Relaxed structures from a DFT study of these cases:
- an O dangling bond (backed by two Hf) with added H near the interface of amorphous HfO2 on monolayer WSe2
- an O dangling bond (backed by two Hf) near the interface of amorphous HfO2 on monolayer WSe2

They can include metastable forms and reference structures, such as a clean host or a free molecule. Learned potentials proposed many of the starting structures, and made any amorphous part.

A periodic cell (H9Hf50O104Se32W16, charge -1), relaxed in r2SCAN+rVV10:
211
Lattice="13.1978 0 0 0 11.4296 0 0 0 20.1295" pbc="T T T"
Se 7.008 3.541 1.542
Se 8.681 6.426 1.533
Se 2.048 0.68 1.619
Se 5.354 0.714 1.602
Se 8.695 0.692 1.551
Se 11.989 0.694 1.591
Se 0.421 3.545 1.591
Se 3.685 3.518 1.611
Se 10.356 3.539 1.554
Se 2.056 6.411 1.605
Se 5.319 6.402 1.563
Se 12.002 6.395 1.589
Se 0.421 9.265 1.593
Se 3.68 9.303 1.605
Se 7.041 9.291 1.56
Se 10.349 9.276 1.57
W 8.685 2.605 3.204
W 3.69 5.442 3.249
W 7.022 5.46 3.186
W 10.329 5.451 3.21
W 5.364 8.338 3.201
W 8.685 8.327 3.214
W 7.042 11.19 3.229
W 10.331 11.175 3.244
W 2.047 2.58 3.28
W 5.372 2.62 3.255
W 11.969 2.595 3.258
W 0.414 5.448 3.268
W 2.064 8.318 3.267
W 11.973 8.303 3.252
W 0.414 11.158 3.285
W 3.712 11.18 3.28
Se 5.371 6.421 4.836
Se 5.405 0.718 4.928
Se 8.684 0.715 4.895
Se 11.959 0.696 4.937
Se 3.698 3.547 4.92
Se 0.4 3.552 4.941
Se 7.056 3.578 4.865
Se 10.304 3.566 4.892
Se 2.053 6.412 4.921
Se 8.667 6.406 4.851
Se 11.949 6.398 4.924
Se 0.412 9.247 4.946
Se 3.739 9.26 4.913
Se 7.025 9.27 4.878
Se 10.317 9.264 4.911
Se 2.061 0.678 4.96
H 5.811 6.592 7.059
O 5.414 3.356 7.269
H 2.672 5.332 7.345
H 8.5 6.892 7.375
O 3.459 5.825 7.622
H 0.197 0.163 7.661
O 0.906 2.006 7.748
O 10.994 2.609 7.797
O 13.112 10.682 7.841
O 6.052 6.247 7.932
O 3.242 9.189 7.883
O 8.386 7.608 8.016
Hf 5.886 1.629 8.088
O 0.076 5.081 8.102
O 3.975 0.864 8.25
O 7.908 1.229 8.338
Hf 12.731 3.258 8.542
O 1.031 7.652 8.499
Hf 4.948 4.613 8.746
Hf 2.999 7.483 8.871
O 11.871 8.416 8.896
O 10.612 6.184 8.996
O 5.977 11.077 8.989
Hf 2.337 1.781 9.059
Hf 9.794 1.876 9.132
O 3.192 3.642 9.234
Hf 0.44 9.505 9.308
Hf 4.035 10.347 9.271
Hf 9.978 8.06 9.379
O 5.117 8.451 9.448
Hf 12.714 6.455 9.476
Hf 6.825 7.399 9.52
O 9.845 11.191 9.643
O 5.811 2.809 9.703
O 8.9 3.615 9.684
O 2.007 11.241 9.694
O 8.102 9.1 9.861
Hf 7.773 11.115 9.868
O 0.859 2.862 10.227
O 11.962 4.269 10.201
O 6.399 5.376 10.216
O 3.937 5.999 10.181
O 11.461 1.634 10.325
O 2.404 8.905 10.331
O 1.434 6.192 10.611
Hf 10.036 5.049 10.705
O 8.828 6.945 10.79
O 12.951 10.807 10.945
O 8.324 1.365 11.024
Hf 2.257 4.412 10.969
O 3.024 1.691 11.126
Hf 7.265 3.281 11.054
O 13.154 8.208 11.064
O 10.447 9.044 11.218
O 11.481 6.327 11.388
O 4.321 10.672 11.364
Hf 11.045 11.23 11.379
O 6.42 7.738 11.649
O 7.1 10.428 11.704
Hf 12.486 2.916 11.807
H 10.576 3.454 11.848
Hf 1.622 11.407 11.772
Hf 5.138 6.029 11.869
Hf 1.748 7.841 11.972
O 8.58 4.51 12.064
Hf 8.458 8.682 12.1
O 6.293 1.871 12.284
Hf 4.416 1.181 12.424
O 0.84 4.324 12.408
O 3.645 4.671 12.372
O 3.796 7.794 12.427
O 6.146 4.37 12.613
Hf 5.283 9.311 12.583
Hf 11.744 7.792 12.651
O 11.313 1.277 12.803
O 0.729 1.472 12.759
O 1.414 9.688 12.938
O 9.393 10.726 12.905
Hf 7.663 0.514 13.116
O 2.925 0.223 13.378
O 0.516 7.259 13.515
O 9.794 8.118 13.548
O 11.977 3.757 13.645
O 11.922 9.689 13.56
O 5.613 11.264 13.604
O 8.556 2.303 13.707
O 7.148 8.935 13.743
Hf 7.83 4.275 13.926
O 3.791 2.491 13.957
O 5.186 6.33 14.042
O 8.01 6.278 14.094
Hf 10.553 2.455 14.233
Hf 0.187 5.171 14.241
O 11.54 6.312 14.178
Hf 4.322 4.381 14.403
Hf 1.954 1.672 14.489
O 2.634 5.607 14.588
O 4.743 9.005 14.617
Hf 0.468 9.644 14.779
Hf 10.282 10.077 14.815
O 0.904 3.322 14.988
O 6.261 3.951 15.124
O 9.602 4.292 15.109
Hf 6.628 7.524 15.092
O 7.701 11.355 15.108
Hf 9.814 6.523 15.157
Hf 3.428 7.311 15.246
O 10.184 0.72 15.317
O 1.322 11.342 15.408
Hf 5.637 10.725 15.548
O 1.873 8.561 15.73
O 12.056 10.4 15.901
O 10.223 8.369 15.969
O 11.537 2.61 16.117
O 13.124 5.275 16.288
O 7.959 6.854 16.447
O 5.143 7.085 16.385
O 2.407 2.06 16.51
O 4.24 4.021 16.539
O 6.072 1.141 16.628
O 6.649 9.321 16.583
O 4.034 11.043 16.817
Hf 8.356 0.768 16.912
O 8.15 2.849 16.863
Hf 0.232 3.281 16.957
Hf 11.445 0.575 17.116
Hf 6.216 3.409 17.085
O 10.214 5.823 17.093
O 2.882 6.639 17.073
O 9.71 10.587 17.104
O 12.706 7.985 17.172
Hf 10.1 3.713 17.253
Hf 1.984 0.159 17.413
O 0.134 1.201 17.58
Hf 1.561 8.001 17.846
Hf 10.831 8.841 17.863
O 9.994 1.668 17.991
Hf 3.242 3.119 18.097
O 6.459 5.147 18.059
Hf 12.31 6.101 18.107
O 11.873 4.053 18.244
Hf 4.707 6.494 18.214
Hf 8.182 6.44 18.326
O 1.399 9.957 18.318
Hf 5.105 0.507 18.408
O 1.437 3.735 18.432
O 7.35 0.024 18.5
Hf 7.048 9.415 18.544
O 8.828 8.401 18.602
O 5.248 2.583 18.673
O 11.797 10.516 18.666
O 3.147 1.116 18.81
H 12.753 10.388 18.84
O 9.003 4.564 18.921
O 6.432 7.488 18.906
O 3.563 8.081 18.931
O 0.806 6.596 18.998
O 3.614 4.997 19.141
O 11.067 7.299 19.088
H 2.688 5.303 19.24
H 4.041 8.912 19.172
O 5.259 10.117 19.192
H 8.462 3.978 19.468

A periodic cell (H9Hf50O104Se32W16, charge -1), relaxed in r2SCAN+rVV10:
211
Lattice="13.1978 0 0 0 11.4296 0 0 0 20.1295" pbc="T T T"
Se 6.987 3.49 1.546
Se 8.657 6.376 1.538
Se 2.028 0.631 1.627
Se 8.67 0.641 1.554
Se 11.966 0.643 1.594
Se 5.328 0.665 1.609
Se 0.399 3.493 1.594
Se 3.663 3.469 1.615
Se 10.332 3.489 1.557
Se 11.975 6.346 1.59
Se 2.034 6.363 1.611
Se 5.297 6.354 1.568
Se 0.399 9.216 1.599
Se 7.015 9.241 1.566
Se 10.325 9.228 1.574
Se 3.658 9.254 1.616
W 8.664 2.552 3.208
W 7 5.409 3.191
W 10.305 5.4 3.216
W 5.34 8.287 3.21
W 8.661 8.277 3.219
W 7.018 11.141 3.234
W 10.306 11.127 3.249
W 2.025 2.533 3.288
W 11.945 2.545 3.261
W 5.349 2.571 3.26
W 0.388 5.397 3.268
W 3.669 5.39 3.254
W 2.041 8.269 3.277
W 11.949 8.253 3.254
W 0.389 11.11 3.29
W 3.69 11.13 3.293
Se 5.349 6.368 4.84
Se 11.933 0.648 4.941
Se 5.385 0.671 4.936
Se 8.659 0.665 4.903
Se 0.373 3.505 4.943
Se 3.678 3.497 4.931
Se 7.038 3.526 4.867
Se 10.283 3.511 4.901
Se 11.925 6.349 4.925
Se 2.026 6.356 4.922
Se 8.643 6.356 4.857
Se 0.385 9.2 4.95
Se 3.716 9.207 4.931
Se 7.002 9.221 4.883
Se 10.294 9.215 4.914
Se 2.036 0.631 4.968
H 5.833 6.636 7.048
H 2.777 5.549 7.231
O 5.456 3.433 7.286
H 8.486 7.047 7.317
H 0.35 0.358 7.535
O 0.961 2.123 7.742
O 3.514 5.995 7.669
O 0.098 10.862 7.69
O 11.054 2.414 7.882
O 6.127 6.29 7.904
O 8.38 7.745 7.978
O 2.993 9.357 8.017
Hf 5.98 1.72 8.12
O 4.03 0.979 8.257
O 13.149 5.144 8.352
O 7.987 1.343 8.463
O 1.029 7.747 8.481
Hf 12.728 3.275 8.582
Hf 4.99 4.696 8.756
O 11.905 8.68 8.885
O 10.666 6.426 9.008
Hf 3.004 7.562 8.998
O 6.031 11.149 8.952
Hf 2.392 1.893 9.057
Hf 0.601 9.687 9.14
O 3.196 3.763 9.238
Hf 4.081 10.465 9.245
Hf 9.982 8.301 9.311
O 5.059 8.53 9.325
Hf 9.969 1.985 9.423
Hf 12.723 6.74 9.498
Hf 6.826 7.474 9.483
O 8.809 3.714 9.641
O 5.806 2.883 9.733
O 2.06 11.359 9.662
O 9.883 11.17 9.772
O 8.081 9.184 9.86
Hf 7.831 11.222 9.892
O 0.811 2.961 10.227
O 11.412 3.765 10.195
O 6.463 5.442 10.198
O 4.054 6.103 10.183
O 2.334 9.02 10.446
O 11.607 1.363 10.534
O 1.578 6.302 10.548
Hf 9.928 5.2 10.579
O 8.775 7.022 10.695
O 13.099 10.683 10.917
Hf 7.299 3.332 11.046
Hf 2.245 4.466 10.984
O 8.363 1.437 11.097
O 3.051 1.795 11.117
O 13.105 8.11 11.115
O 10.462 8.948 11.226
O 4.275 10.735 11.338
O 11.579 6.097 11.374
Hf 11.196 11.05 11.517
O 6.373 7.816 11.59
O 7.064 10.48 11.697
Hf 1.729 11.327 11.739
Hf 12.489 2.77 11.889
Hf 5.183 6.055 11.879
Hf 1.718 7.87 12.026
O 8.743 4.49 12.091
Hf 8.425 8.717 12.086
H 10.521 2.832 12.216
O 6.296 1.903 12.29
Hf 4.418 1.261 12.429
O 0.81 4.377 12.376
O 3.68 4.688 12.356
O 3.78 7.824 12.436
O 6.244 4.418 12.555
Hf 11.697 7.66 12.646
Hf 5.248 9.357 12.584
O 0.806 1.441 12.692
O 9.35 10.654 12.906
O 1.412 9.689 12.994
Hf 7.633 0.518 13.126
O 11.5 0.965 13.056
O 2.97 0.216 13.382
O 9.743 8.022 13.502
O 11.881 9.591 13.506
O 0.473 7.281 13.576
O 5.591 11.288 13.603
O 12.001 3.706 13.657
O 7.104 8.916 13.716
O 8.522 2.269 13.763
Hf 7.842 4.242 13.933
O 3.762 2.514 13.962
O 5.167 6.327 14.038
O 7.963 6.246 14.108
Hf 10.555 2.368 14.156
Hf 0.182 5.146 14.245
O 11.512 6.243 14.18
Hf 4.269 4.401 14.428
Hf 1.944 1.62 14.485
O 2.595 5.631 14.57
O 4.717 9.016 14.614
Hf 0.419 9.587 14.779
Hf 10.257 10.076 14.808
O 0.923 3.3 14.972
O 6.224 3.94 15.093
O 9.592 4.28 15.119
Hf 6.609 7.517 15.094
O 7.663 11.313 15.107
Hf 9.778 6.495 15.151
Hf 3.408 7.329 15.247
O 10.081 0.698 15.361
O 1.305 11.299 15.401
Hf 5.613 10.718 15.545
O 1.866 8.567 15.748
O 12.022 10.422 15.84
O 10.202 8.361 15.935
O 11.533 2.566 16.099
O 13.123 5.248 16.283
O 7.943 6.844 16.445
O 5.12 7.075 16.377
O 2.402 2.023 16.503
O 4.203 4.021 16.537
O 6.043 1.136 16.615
O 6.625 9.296 16.572
O 8.121 2.837 16.85
O 4.019 11.018 16.825
Hf 8.34 0.758 16.888
Hf 0.211 3.248 16.939
Hf 11.414 0.561 17.113
Hf 6.187 3.381 17.057
O 10.202 5.822 17.093
O 2.863 6.625 17.063
O 12.688 7.974 17.136
O 9.688 10.557 17.128
Hf 10.087 3.69 17.211
Hf 1.959 0.13 17.407
O 0.116 1.17 17.573
Hf 1.541 7.984 17.846
Hf 10.799 8.813 17.852
O 9.971 1.664 17.985
O 6.431 5.121 18.039
Hf 3.216 3.088 18.096
Hf 12.288 6.08 18.087
O 11.855 4.035 18.217
Hf 4.682 6.465 18.204
Hf 8.15 6.406 18.32
O 1.376 9.935 18.331
Hf 5.087 0.483 18.406
O 1.409 3.694 18.427
Hf 7.031 9.391 18.529
O 7.322 11.428 18.478
O 8.806 8.362 18.605
O 11.793 10.479 18.635
O 5.225 2.563 18.658
O 3.125 1.089 18.811
H 12.749 10.348 18.807
O 8.988 4.537 18.897
O 6.405 7.461 18.898
O 3.545 8.053 18.932
O 0.782 6.573 18.985
O 3.585 4.972 19.139
O 11.078 7.295 19.091
H 2.659 5.279 19.234
H 4.028 8.882 19.172
O 5.247 10.091 19.194
H 8.454 3.934 19.432

A periodic cell (H9Hf50O104Se32W16, charge -1), relaxed in r2SCAN+rVV10:
211
Lattice="13.1978 0 0 0 11.4296 0 0 0 20.1295" pbc="T T T"
Se 6.989 3.504 1.539
Se 8.661 6.398 1.54
Se 2.03 0.641 1.617
Se 5.333 0.675 1.607
Se 8.672 0.653 1.554
Se 11.965 0.657 1.592
Se 0.397 3.504 1.578
Se 3.666 3.479 1.599
Se 10.336 3.501 1.554
Se 2.033 6.379 1.591
Se 5.304 6.374 1.558
Se 11.969 6.365 1.573
Se 0.397 9.231 1.59
Se 10.324 9.243 1.573
Se 3.663 9.272 1.608
Se 7.022 9.258 1.569
W 8.666 2.567 3.204
W 0.386 5.41 3.248
W 3.669 5.404 3.233
W 7.002 5.423 3.183
W 10.309 5.414 3.21
W 5.342 8.304 3.207
W 8.664 8.294 3.224
W 11.951 8.267 3.248
W 10.309 11.141 3.249
W 7.021 11.156 3.237
W 2.025 2.547 3.272
W 5.349 2.586 3.252
W 11.949 2.56 3.256
W 2.043 8.284 3.265
W 0.391 11.124 3.284
W 3.69 11.145 3.289
Se 5.346 6.378 4.826
Se 5.383 0.69 4.933
Se 8.663 0.682 4.903
Se 11.938 0.664 4.937
Se 0.38 3.523 4.932
Se 3.673 3.514 4.912
Se 7.039 3.541 4.859
Se 10.286 3.527 4.894
Se 2.025 6.366 4.9
Se 8.645 6.367 4.853
Se 11.931 6.36 4.915
Se 0.389 9.212 4.941
Se 3.713 9.22 4.929
Se 7.002 9.235 4.886
Se 10.3 9.229 4.915
Se 2.035 0.651 4.959
H 5.792 6.686 7.034
O 5.409 3.446 7.228
H 2.747 5.693 7.203
H 8.466 7.035 7.301
H 0.339 0.381 7.547
O 3.484 6.107 7.672
O 0.1 10.879 7.702
O 0.891 2.098 7.782
O 10.945 2.513 7.837
O 6.095 6.319 7.878
O 8.355 7.746 7.947
Hf 5.897 1.727 8.068
O 3.96 0.962 8.241
O 2.772 9.397 8.172
O 7.896 1.361 8.448
O 13.032 5.033 8.549
O 0.988 7.686 8.534
Hf 12.639 3.146 8.675
Hf 4.938 4.721 8.696
O 11.904 8.681 8.91
O 10.628 6.444 8.962
O 5.968 11.161 8.954
Hf 2.36 1.905 9.085
O 3.111 3.814 9.102
Hf 2.941 7.532 9.112
Hf 0.614 9.673 9.113
Hf 9.96 8.324 9.277
O 4.962 8.533 9.307
Hf 4.024 10.482 9.282
Hf 9.877 2.023 9.372
O 8.713 3.73 9.521
Hf 6.797 7.502 9.456
Hf 12.677 6.724 9.565
O 5.706 2.914 9.663
O 9.829 11.217 9.705
O 8.049 9.235 9.779
O 2.055 11.409 9.804
Hf 7.756 11.246 9.886
O 6.421 5.459 10.163
O 4.028 6.05 10.19
O 11.734 1.356 10.267
O 0.812 2.917 10.266
O 11.211 3.646 10.389
Hf 9.837 5.214 10.477
O 1.602 6.276 10.584
O 8.741 7.087 10.639
O 2.219 9.049 10.601
O 13.012 10.593 10.94
Hf 7.206 3.313 10.966
Hf 2.328 4.399 10.984
O 8.415 1.489 11.08
O 3.162 2.104 11.099
O 13.078 8.02 11.207
O 10.441 9.002 11.197
O 4.267 10.742 11.344
O 11.456 6.103 11.364
Hf 11.115 11.137 11.351
O 6.358 7.833 11.545
O 7.061 10.473 11.683
Hf 1.647 11.039 11.839
Hf 12.618 2.674 11.858
O 8.493 4.622 11.861
Hf 5.208 6.04 11.869
Hf 1.696 7.757 12.127
Hf 8.434 8.738 12.056
O 6.273 1.81 12.164
Hf 4.376 1.262 12.388
O 0.869 4.284 12.38
O 3.701 4.718 12.368
O 3.788 7.807 12.431
O 6.171 4.327 12.593
Hf 5.255 9.343 12.598
O 0.733 1.272 12.702
O 11.193 1.288 12.744
Hf 11.66 7.637 12.682
O 9.365 10.675 12.877
Hf 7.635 0.5 13.145
H 9.787 3.794 13.176
O 1.338 9.521 13.15
O 2.933 0.167 13.345
O 11.965 3.655 13.511
O 9.72 8.035 13.491
O 0.444 7.115 13.622
O 5.604 11.286 13.625
O 7.119 8.896 13.682
O 11.88 9.516 13.673
Hf 7.984 4.225 13.819
O 8.396 2.175 13.939
O 3.751 2.467 13.959
O 5.251 6.336 14.009
O 8.037 6.221 14.106
Hf 0.128 5.064 14.199
O 11.454 6.169 14.181
Hf 10.495 2.483 14.27
Hf 4.425 4.333 14.371
Hf 1.929 1.547 14.495
O 2.735 5.55 14.592
O 4.774 8.98 14.621
Hf 10.198 10.07 14.812
O 0.839 3.193 14.939
Hf 0.332 9.414 15.04
O 6.375 3.961 15.1
Hf 6.666 7.489 15.073
O 7.753 11.191 15.107
Hf 9.778 6.477 15.224
Hf 3.502 7.245 15.255
O 10.159 0.693 15.359
O 9.55 4.273 15.372
O 1.256 11.228 15.449
Hf 5.656 10.677 15.549
O 2.028 8.539 15.764
O 10.174 8.362 15.937
O 11.939 10.354 15.997
O 11.538 2.611 16.144
O 13.174 5.229 16.223
O 5.216 7.02 16.381
O 2.417 2.003 16.473
O 4.284 3.947 16.477
O 7.971 6.826 16.455
O 6.118 1.099 16.577
O 6.678 9.269 16.589
O 4.058 11.012 16.817
Hf 8.353 0.756 16.88
O 12.855 8.046 16.873
O 8.165 2.807 16.995
Hf 0.256 3.249 16.951
Hf 6.264 3.405 17.047
Hf 11.44 0.6 17.142
O 2.972 6.573 17.096
O 10.238 5.893 17.203
O 9.655 10.584 17.187
Hf 10.112 3.7 17.337
Hf 1.994 0.128 17.414
O 0.145 1.197 17.596
Hf 1.701 7.998 17.831
Hf 10.865 8.911 17.795
O 10.025 1.667 18.047
Hf 3.293 3.079 18.046
Hf 12.37 6.144 17.968
O 6.486 5.124 18.069
O 11.942 4.117 18.233
Hf 4.776 6.47 18.226
Hf 8.208 6.42 18.333
O 1.424 9.936 18.336
Hf 5.145 0.476 18.384
O 1.498 3.726 18.387
O 7.352 0.025 18.494
Hf 7.132 9.408 18.524
O 5.285 2.547 18.629
O 8.909 8.351 18.616
O 11.803 10.552 18.696
O 3.178 1.097 18.792
O 0.838 6.616 18.903
O 6.488 7.487 18.917
O 3.641 8.089 18.916
H 12.75 10.414 18.895
O 9.02 4.565 18.989
O 11.344 7.48 19.023
O 3.692 4.941 19.125
H 4.146 8.918 19.143
H 2.762 5.237 19.204
O 5.321 10.084 19.18
H 8.43 3.976 19.478

A periodic cell (H9Hf50O104Se32W16, net moment 1 μB), relaxed in r2SCAN+rVV10:
211
Lattice="13.1978 0 0 0 11.4296 0 0 0 20.1295" pbc="T T T"
Se 5.302 0.696 1.512
Se 6.944 3.507 1.535
Se 10.304 3.506 1.544
Se 5.258 6.381 1.549
Se 8.621 6.41 1.508
Se 2.005 0.634 1.641
Se 8.629 0.654 1.555
Se 11.938 0.669 1.584
Se 0.368 3.507 1.585
Se 3.627 3.475 1.614
Se 2 6.375 1.597
Se 11.935 6.37 1.56
Se 0.361 9.231 1.588
Se 3.608 9.294 1.628
Se 6.975 9.277 1.561
Se 10.294 9.252 1.559
W 5.312 2.523 3.246
W 8.634 2.575 3.189
W 3.644 5.412 3.238
W 10.263 5.426 3.191
W 6.968 5.451 3.165
W 5.296 8.307 3.199
W 8.637 8.3 3.2
W 11.91 8.27 3.239
W 10.288 11.143 3.236
W 6.92 11.201 3.225
W 1.986 2.548 3.282
W 11.913 2.565 3.252
W 0.351 5.415 3.25
W 1.986 8.274 3.268
W 0.335 11.115 3.284
W 3.742 11.197 3.282
Se 7.001 3.544 4.833
Se 5.322 6.392 4.827
Se 8.607 6.383 4.84
Se 2.019 0.634 4.943
Se 8.616 0.686 4.881
Se 11.898 0.672 4.939
Se 0.337 3.526 4.936
Se 3.65 3.509 4.909
Se 10.242 3.54 4.875
Se 1.995 6.362 4.912
Se 11.881 6.364 4.904
Se 0.342 9.206 4.937
Se 3.675 9.24 4.915
Se 10.258 9.235 4.902
Se 6.966 9.25 4.86
Se 5.392 0.716 5.021
H 5.879 6.657 7.031
H 2.938 5.802 7.052
O 5.466 3.426 7.253
H 8.502 7.079 7.274
H 0.424 0.366 7.466
O 1.006 2.082 7.736
O 11.019 2.54 7.744
O 3.58 6.102 7.713
O 0.189 10.872 7.665
O 6.182 6.309 7.886
Hf 6.004 1.696 8.021
O 8.433 7.73 7.99
O 2.855 9.381 8.204
O 4.074 0.949 8.286
O 8.015 1.351 8.472
Hf 12.744 3.174 8.54
O 13.142 5.051 8.471
O 1.086 7.663 8.526
Hf 5.047 4.693 8.704
O 11.981 8.639 8.894
O 6.079 11.124 8.942
O 10.728 6.386 9.04
Hf 0.72 9.653 9.041
Hf 2.443 1.887 9.06
O 3.221 3.786 9.116
Hf 3.027 7.502 9.123
Hf 9.964 2.022 9.246
Hf 10.05 8.248 9.284
Hf 4.117 10.473 9.292
O 5.037 8.509 9.365
Hf 6.874 7.468 9.475
O 8.819 3.736 9.587
Hf 12.784 6.695 9.551
O 9.906 11.163 9.627
O 5.874 2.894 9.67
O 2.129 11.403 9.802
O 8.146 9.19 9.868
Hf 7.838 11.213 9.887
O 11.816 1.298 10.154
O 0.88 2.948 10.184
O 6.531 5.481 10.176
O 4.096 5.997 10.226
O 11.337 3.617 10.277
Hf 9.957 5.177 10.599
O 1.67 6.243 10.587
O 2.266 9.043 10.626
O 8.833 7.014 10.718
O 13.061 10.517 10.849
Hf 7.338 3.309 10.992
Hf 2.433 4.369 10.967
O 8.51 1.444 11.118
O 3.193 2.14 11.114
O 13.139 7.985 11.21
O 10.528 8.972 11.199
Hf 11.192 11.052 11.189
O 11.607 6.019 11.418
O 4.325 10.766 11.352
O 6.434 7.829 11.598
Hf 12.69 2.709 11.714
O 7.087 10.5 11.695
Hf 1.658 10.96 11.816
Hf 5.264 6.053 11.896
H 10.014 1.653 11.994
O 8.914 4.297 12.13
Hf 1.752 7.732 12.134
Hf 8.478 8.737 12.073
O 6.323 1.872 12.251
Hf 4.386 1.292 12.415
O 10.882 1.441 12.441
O 0.917 4.211 12.354
O 3.803 4.654 12.391
O 3.858 7.79 12.445
O 6.39 4.428 12.483
O 0.568 1.174 12.644
Hf 5.31 9.367 12.594
Hf 11.734 7.616 12.675
O 9.387 10.639 12.879
Hf 7.643 0.503 13.165
O 1.393 9.472 13.156
O 2.886 0.206 13.292
O 11.84 3.669 13.328
O 9.776 8.029 13.507
O 0.464 7.08 13.606
O 5.587 11.296 13.63
O 7.195 8.948 13.719
O 11.972 9.466 13.722
O 8.584 2.235 13.844
Hf 7.834 4.205 13.927
O 3.675 2.456 13.998
Hf 0.098 5.043 14.138
O 7.99 6.202 14.117
O 5.241 6.272 14.07
O 11.463 6.156 14.176
Hf 10.556 2.505 14.309
Hf 4.233 4.343 14.444
Hf 1.827 1.515 14.472
O 2.63 5.601 14.55
O 4.841 8.989 14.609
O 0.671 3.106 14.837
Hf 10.286 9.992 14.765
O 10.704 0.593 14.989
O 6.206 3.823 15.046
O 7.677 0.02 15.143
Hf 6.641 7.541 15.087
Hf 0.368 9.314 15.123
O 9.608 4.247 15.166
Hf 9.762 6.482 15.178
Hf 3.514 7.29 15.237
O 1.183 11.241 15.438
Hf 5.6 10.749 15.587
O 2.208 8.685 15.767
O 10.188 8.311 15.972
O 11.473 2.641 16.144
O 13.162 5.141 16.141
O 11.964 10.141 16.192
O 5.195 7.129 16.41
O 2.269 2.079 16.471
O 4.19 4.012 16.538
O 7.945 6.88 16.453
O 13.143 7.835 16.632
O 6.644 9.388 16.635
O 6.032 1.139 16.704
O 3.984 11.089 16.808
O 8.089 2.877 16.907
Hf 0.224 3.215 16.924
O 9.581 10.692 16.865
Hf 11.413 0.578 17.013
Hf 8.213 0.792 17.04
O 2.953 6.543 17.035
Hf 6.154 3.385 17.061
O 10.161 5.836 17.132
Hf 10.075 3.739 17.328
Hf 1.92 0.123 17.4
O 0.058 1.174 17.584
Hf 12.403 6.175 17.833
Hf 1.718 7.979 17.814
Hf 10.614 9.01 17.842
O 9.94 1.643 17.914
O 6.445 5.135 18.011
Hf 3.176 3.116 18.097
O 11.892 4.141 18.172
Hf 4.709 6.432 18.212
Hf 8.125 6.424 18.335
O 1.382 9.916 18.268
O 1.384 3.753 18.399
Hf 5.021 0.523 18.479
O 7.285 0.023 18.618
O 8.795 8.428 18.616
Hf 6.945 9.406 18.627
O 5.184 2.603 18.662
O 11.453 10.69 18.745
O 3.069 1.13 18.791
O 11.366 7.553 18.818
O 0.799 6.605 18.864
O 6.416 7.458 18.922
O 3.601 8.022 18.937
O 8.963 4.577 18.963
O 3.592 4.958 19.146
H 4.068 8.865 19.188
O 5.146 10.083 19.159
H 12.304 10.609 19.198
H 2.683 5.285 19.3
H 8.443 4.015 19.557
